Relaxed structures: I4/mcm CuAl2(101) on Pna21 ZnCl2(100)

4 cells of CuAl2(101) on 2 of ZnCl2(100), with [13-1] along [01-1]; the film is strained by +1.9% and −2.6% in the plane and +0.4% along its normal. The learned potential PET-MAD placed the film on the substrate, for up to three pairs of terminations. DFT then relaxed up to 6 Å on each side of the interface, with the rest of the substrate held and the rest of the film rigid, and the same atoms of each slab alone.

The interface (56 Al, 48 Cl, 28 Cu and 24 Zn atoms), relaxed in r2SCAN+rVV10:
156
Lattice="6.0558 7.5307 0 -6.0558 7.5307 0 0 0 44.8" pbc="T T F"
Cl -5.31 8.087 6.82
Cl 0.746 8.087 6.82
Cl 0.758 4.415 6.856
Cl 0.758 11.946 6.856
Zn -3.208 4.453 7.554
Zn 2.848 4.453 7.554
Cl -2.239 10.021 7.637
Cl 3.817 10.021 7.637
Zn 0.097 2.361 7.761
Zn 0.097 9.892 7.761
Cl -2.243 6.365 8.026
Cl 3.813 6.365 8.026
Cl 0.699 2.779 9.975
Cl 0.699 10.31 9.975
Cl -5.273 6.559 10.245
Zn -3.006 6.632 10.165
Cl 0.783 6.559 10.245
Zn 3.049 6.632 10.165
Cl -2.237 8.51 11.118
Cl 3.819 8.51 11.118
Zn 0.059 0.976 11.174
Cl -2.283 4.709 11.165
Cl 3.773 4.709 11.165
Zn 0.059 8.506 11.174
Cl 0.754 0.96 13.332
Zn -3.039 4.705 13.303
Zn 3.016 4.705 13.303
Cl 0.754 8.491 13.332
Cl 0.743 4.718 13.378
Cl 0.743 12.249 13.378
Cl -2.285 10.343 14.306
Cl 3.771 10.343 14.306
Zn -0.012 2.826 14.381
Cl -2.274 6.571 14.352
Cl 3.781 6.571 14.352
Zn -0.012 10.357 14.381
Cl 0.754 2.805 16.515
Zn -3.039 6.591 16.486
Zn 3.016 6.591 16.486
Cl 0.754 10.336 16.515
Cl 0.743 6.578 16.561
Cl 0.743 14.109 16.561
Cl -2.274 4.725 17.536
Cl 3.781 4.725 17.536
Cl -2.285 8.483 17.49
Cl 3.771 8.483 17.49
Zn -0.012 0.939 17.565
Zn -0.012 8.47 17.565
Zn -3.077 4.631 19.646
Cl 0.738 0.952 19.705
Cl 0.699 4.681 19.709
Zn 2.968 4.707 19.657
Cl 0.736 8.489 19.705
Cl 0.72 12.263 19.717
Cl -2.298 10.33 20.601
Cl -2.205 6.451 20.741
Cl 3.737 10.305 20.689
Zn -0.031 10.364 20.737
Zn -0.039 2.805 20.774
Cl 3.666 6.52 20.829
Zn -3.194 6.853 22.683
Cl -5.425 6.788 22.811
Cl 0.799 10.445 22.835
Cl 0.66 2.898 22.91
Zn 2.905 6.583 22.985
Cl 0.648 6.747 23.116
Cl -2.313 8.712 23.588
Cl 3.819 8.47 23.843
Cl -2.252 12.12 23.872
Zn -0.032 8.8 24.24
Zn 0.171 0.997 24.276
Cl -2.8 5.208 24.403
Al -1.771 11.923 26.112
Al -0.284 2.507 26.341
Al -3.447 6.269 26.325
Al 1.218 8.052 26.348
Cu -4.772 8.233 26.487
Cu -0.157 10.033 26.459
Cu -1.631 4.436 26.587
Cu 2.903 6.339 26.598
Al 0.848 4.922 26.889
Al -2.274 8.635 26.864
Al 5.358 6.744 26.982
Al 2.318 10.449 27.06
Al -1.211 6.442 28.042
Al 0.305 12.011 28.012
Al 1.809 2.633 28.065
Al 3.35 8.254 28.111
Cu -1.732 10.519 28.311
Cu -0.226 1.136 28.441
Cu -3.261 4.915 28.365
Cu 1.295 6.762 28.451
Al 3.306 5.23 28.727
Al 0.286 9.045 28.744
Al -1.264 3.389 28.804
Al -4.303 7.193 28.787
Al 0.758 4.779 29.892
Al 5.291 6.655 29.899
Al -2.248 8.555 29.874
Al 2.255 10.431 29.919
Cu -3.237 10.825 30.246
Cu -0.232 7.074 30.275
Cu 4.327 8.944 30.297
Cu 1.297 12.72 30.257
Al 0.811 1.756 30.609
Al -2.225 5.51 30.584
Al 2.307 7.403 30.617
Al -0.717 11.155 30.554
Al -1.207 3.35 31.791
Al 3.334 5.233 31.791
Al -4.235 7.115 31.791
Al 0.307 8.998 31.791
Cu 1.318 3.68 32.113
Cu -1.709 7.445 32.113
Cu 2.832 9.328 32.113
Cu -0.195 13.093 32.113
Al 0.341 5.988 32.463
Al 4.883 7.871 32.463
Al -2.687 9.754 32.463
Al 1.855 11.636 32.463
Al 0.814 1.733 33.638
Al -2.214 5.498 33.638
Al 2.328 7.381 33.638
Al -0.7 11.146 33.638
Cu -0.173 4.029 33.975
Cu 4.368 5.912 33.975
Cu -3.201 7.794 33.975
Cu 1.341 9.677 33.975
Al 2.364 4.355 34.322
Al -0.664 8.12 34.322
Al 3.878 10.003 34.322
Al 0.85 13.768 34.322
Al 0.366 5.92 35.528
Al 4.908 7.802 35.528
Al -2.662 9.685 35.528
Al 1.88 11.568 35.528
Cu -1.691 4.424 35.839
Cu 2.851 6.307 35.839
Cu -4.719 8.19 35.839
Cu -0.177 10.072 35.839
Al 0.308 2.943 36.22
Al -2.72 6.708 36.22
Al 1.822 8.591 36.22
Al -1.206 12.356 36.22
Al 2.317 4.434 37.404
Al -0.711 8.199 37.404
Al 3.831 10.082 37.404
Al 0.803 13.847 37.404
Cu -0.256 1.009 37.794
Cu -3.284 4.774 37.794
Cu 1.258 6.657 37.794
Cu -1.77 10.422 37.794
Al -0.907 5.516 37.977
Al 3.634 7.399 37.977
Al -3.935 9.281 37.977
Al 0.607 11.164 37.977

The strained slab of I4/mcm CuAl2(101) alone (56 Al and 28 Cu atoms), relaxed in r2SCAN+rVV10:
84
Lattice="6.0558 7.5307 0 -6.0558 7.5307 0 0 0 25.6" pbc="T T F"
Al -0.367 2.455 6.948
Al -3.396 6.22 6.948
Al 1.146 8.102 6.948
Al -1.881 11.868 6.948
Cu -1.694 4.468 7.196
Cu 2.848 6.351 7.197
Cu -4.722 8.234 7.197
Cu -0.18 10.116 7.197
Al 0.796 4.912 7.549
Al 5.338 6.795 7.549
Al -2.232 8.677 7.549
Al 2.31 10.56 7.549
Al 1.794 2.658 8.735
Al -1.234 6.423 8.735
Al 3.308 8.306 8.735
Al 0.28 12.071 8.735
Cu -0.24 1.135 9.101
Cu -3.268 4.9 9.101
Cu 1.274 6.783 9.101
Cu -1.754 10.548 9.101
Al -1.27 3.401 9.422
Al 3.272 5.284 9.422
Al -4.298 7.166 9.422
Al 0.244 9.049 9.422
Al 0.734 4.808 10.571
Al 5.276 6.691 10.571
Al -2.294 8.573 10.571
Al 2.248 10.456 10.571
Cu -0.251 7.095 10.955
Cu 4.291 8.978 10.955
Cu -3.279 10.861 10.955
Cu 1.263 12.743 10.955
Al 0.77 1.777 11.275
Al -2.258 5.543 11.275
Al 2.284 7.425 11.275
Al -0.744 11.191 11.275
Al -1.239 3.377 12.471
Al 3.303 5.26 12.471
Al -4.267 7.143 12.471
Al 0.275 9.025 12.471
Cu 1.287 3.707 12.793
Cu -1.741 7.473 12.793
Cu 2.801 9.355 12.793
Cu -0.227 13.121 12.793
Al 0.309 6.016 13.143
Al 4.851 7.898 13.143
Al -2.719 9.781 13.143
Al 1.823 11.664 13.143
Al 0.782 1.76 14.318
Al -2.246 5.526 14.318
Al 2.296 7.408 14.318
Al -0.732 11.174 14.318
Cu -0.205 4.056 14.656
Cu 4.337 5.939 14.656
Cu -3.233 7.822 14.656
Cu 1.309 9.704 14.656
Al 2.333 4.382 15.002
Al -0.695 8.148 15.002
Al 3.846 10.03 15.002
Al 0.819 13.796 15.002
Al 0.334 5.947 16.208
Al 4.876 7.83 16.208
Al -2.694 9.713 16.208
Al 1.848 11.595 16.208
Cu -1.723 4.452 16.519
Cu 2.819 6.335 16.519
Cu -4.751 8.217 16.519
Cu -0.209 10.1 16.519
Al 0.276 2.971 16.901
Al -2.752 6.736 16.901
Al 1.79 8.619 16.901
Al -1.238 12.384 16.901
Al 2.285 4.462 18.084
Al -0.743 8.227 18.084
Al 3.799 10.11 18.084
Al 0.771 13.875 18.084
Cu -0.288 1.037 18.474
Cu -3.316 4.802 18.474
Cu 1.226 6.685 18.474
Cu -1.802 10.45 18.474
Al -0.939 5.543 18.657
Al 3.603 7.426 18.657
Al -3.967 9.309 18.657
Al 0.575 11.191 18.657
